Relaxed crystal structures

Li5S2Cl (Imm2), relaxed in r2SCAN:
{"group": "Imm2", "cell": {"a": 3.676, "b": 12, "c": 5.931}, "sites": [["Cl", "2a", 0, 0, 0], ["S", "4d", 0, 0.337, -0.0232], ["Li", "2a", 0, 0, 0.436], ["Li", "4d", 0, 0.1757, 0.2136], ["Li", "4d", 0, 0.1622, 0.7468]]}
